Relaxed surfaces of ZnFe6Co (P4/mmm)

Miller indices refer to the conventional cell with roughly a = 2.9 Å, c = 11.5 Å. A slab's termination, or an adsorbate's site, needn't be the most stable one. Unless it was free, the lattice is the bulk crystal's, which may come from another functional.

A (001) slab with H added as an adsorbate (5 Co, 30 Fe, 1 H and 5 Zn atoms, net moment 90.8 μB), relaxed in r2SCAN with the first 20 atoms held:
41
Lattice="2.8806 5.7612 0 -5.7612 2.8806 0 0 0 24.0361" pbc="T T F"
Zn 0 0 5.864
Zn -2.881 2.881 5.864
Zn 0 2.881 5.864
Zn -2.881 5.761 5.864
Zn 0 5.761 5.864
Fe -1.44 1.44 7.328
Fe -4.321 4.321 7.328
Fe -1.44 4.321 7.328
Fe 1.44 4.321 7.328
Fe -1.44 7.201 7.328
Fe 0 0 8.698
Fe -2.881 2.881 8.698
Fe 0 2.881 8.698
Fe -2.881 5.761 8.698
Fe 0 5.761 8.698
Fe -1.44 1.44 10.15
Fe -4.321 4.321 10.15
Fe -1.44 4.321 10.15
Fe 1.44 4.321 10.15
Fe -1.44 7.201 10.15
Co 0 0 11.548
Co -2.882 2.879 11.542
Co 0.002 2.879 11.542
Co -2.882 5.762 11.542
Co 0.001 5.763 11.542
Fe -1.437 1.44 12.913
Fe -4.322 4.317 12.913
Fe -1.44 4.321 12.907
Fe 1.441 4.325 12.913
Fe -1.444 7.202 12.913
Fe 0 0 14.417
Fe -2.868 2.877 14.383
Fe 0.004 2.893 14.383
Fe -2.885 5.749 14.383
Fe -0.013 5.765 14.383
Fe -1.462 1.469 15.706
Fe -4.292 4.343 15.706
Fe -1.44 4.321 15.714
Fe 1.412 4.299 15.706
Fe -1.418 7.173 15.706
H 0 0 16.15

A (001) slab with H added as an adsorbate (5 Co, 30 Fe, 1 H and 5 Zn atoms, net moment 90.5 μB), relaxed in r2SCAN with the first 20 atoms held:
41
Lattice="2.8806 5.7612 0 -5.7612 2.8806 0 0 0 24.0361" pbc="T T F"
Zn 0 0 5.864
Zn -2.881 2.881 5.864
Zn 0 2.881 5.864
Zn -2.881 5.761 5.864
Zn 0 5.761 5.864
Fe -1.44 1.44 7.328
Fe -4.321 4.321 7.328
Fe -1.44 4.321 7.328
Fe 1.44 4.321 7.328
Fe -1.44 7.201 7.328
Fe 0 0 8.698
Fe -2.881 2.881 8.698
Fe 0 2.881 8.698
Fe -2.881 5.761 8.698
Fe 0 5.761 8.698
Fe -1.44 1.44 10.15
Fe -4.321 4.321 10.15
Fe -1.44 4.321 10.15
Fe 1.44 4.321 10.15
Fe -1.44 7.201 10.15
Co 0 0 11.538
Co -2.881 2.881 11.539
Co 0 2.879 11.539
Co -2.88 5.763 11.539
Co 0 5.761 11.539
Fe -1.446 1.432 12.914
Fe -4.323 4.317 12.911
Fe -1.44 4.321 12.907
Fe 1.443 4.325 12.911
Fe -1.435 7.21 12.914
Fe 0 0 14.395
Fe -2.882 2.892 14.388
Fe -0.011 2.877 14.357
Fe 0.002 5.749 14.388
Fe -2.87 5.765 14.357
Fe -1.448 1.412 15.693
Fe -1.44 4.321 15.692
Fe -1.433 7.23 15.693
Fe 1.444 4.209 15.767
Fe -4.325 4.432 15.767
H 1.44 2.881 16.887

A (001) slab with N added as an adsorbate (5 Co, 30 Fe, 1 N and 5 Zn atoms, net moment 90.8 μB), relaxed in r2SCAN with the first 20 atoms held:
41
Lattice="2.8806 5.7612 0 -5.7612 2.8806 0 0 0 24.0361" pbc="T T F"
Zn 0 0 5.864
Zn -2.881 2.881 5.864
Zn 0 2.881 5.864
Zn -2.881 5.761 5.864
Zn 0 5.761 5.864
Fe -1.44 1.44 7.328
Fe -4.321 4.321 7.328
Fe -1.44 4.321 7.328
Fe 1.44 4.321 7.328
Fe -1.44 7.201 7.328
Fe 0 0 8.698
Fe -2.881 2.881 8.698
Fe 0 2.881 8.698
Fe -2.881 5.761 8.698
Fe 0 5.761 8.698
Fe -1.44 1.44 10.15
Fe -4.321 4.321 10.15
Fe -1.44 4.321 10.15
Fe 1.44 4.321 10.15
Fe -1.44 7.201 10.15
Co -2.88 2.88 11.523
Co 0 2.884 11.543
Co -2.884 5.762 11.543
Co 0.003 5.761 11.543
Co -2.881 8.639 11.543
Fe -1.432 1.431 12.913
Fe -4.329 4.33 12.912
Fe -1.431 4.33 12.912
Fe 1.44 4.321 12.938
Fe -1.449 7.193 12.912
Fe -2.881 2.881 14.235
Fe -0.014 0.011 14.418
Fe 0.013 2.87 14.418
Fe -0.011 5.748 14.418
Fe -2.87 5.775 14.418
Fe 1.44 4.322 15.741
Fe -1.5 1.517 15.767
Fe -4.263 4.247 15.766
Fe -1.516 4.263 15.767
Fe -1.365 7.261 15.767
N -2.882 2.883 16.242

A (001) slab (5 Co, 30 Fe and 5 Zn atoms, net moment 90.8 μB), relaxed in r2SCAN with the first 20 atoms held:
40
Lattice="2.8806 5.7612 0 -5.7612 2.8806 0 0 0 24.0361" pbc="T T F"
Zn 0 0 5.864
Zn -2.881 2.881 5.864
Zn 0 2.881 5.864
Zn -2.881 5.761 5.864
Zn 0 5.761 5.864
Fe -1.44 1.44 7.328
Fe -4.321 4.321 7.328
Fe -1.44 4.321 7.328
Fe 1.44 4.321 7.328
Fe -1.44 7.201 7.328
Fe 0 0 8.698
Fe -2.881 2.881 8.698
Fe 0 2.881 8.698
Fe -2.881 5.761 8.698
Fe 0 5.761 8.698
Fe -1.44 1.44 10.15
Fe -4.321 4.321 10.15
Fe -1.44 4.321 10.15
Fe 1.44 4.321 10.15
Fe -1.44 7.201 10.15
Co 0 0 11.541
Co -2.88 2.88 11.545
Co -0.001 2.881 11.541
Co -2.881 5.761 11.541
Co 0 5.762 11.541
Fe -1.438 1.438 12.912
Fe -4.323 4.324 12.911
Fe -1.438 4.323 12.912
Fe 1.44 4.321 12.909
Fe -1.443 7.2 12.911
Fe -2.881 2.881 14.39
Fe 0.001 2.884 14.39
Fe -2.884 5.763 14.39
Fe 0.003 5.761 14.389
Fe 2.879 5.758 14.389
Fe -1.437 1.442 15.705
Fe -4.326 4.321 15.704
Fe -1.441 4.326 15.705
Fe 1.44 4.322 15.711
Fe -1.439 7.198 15.705
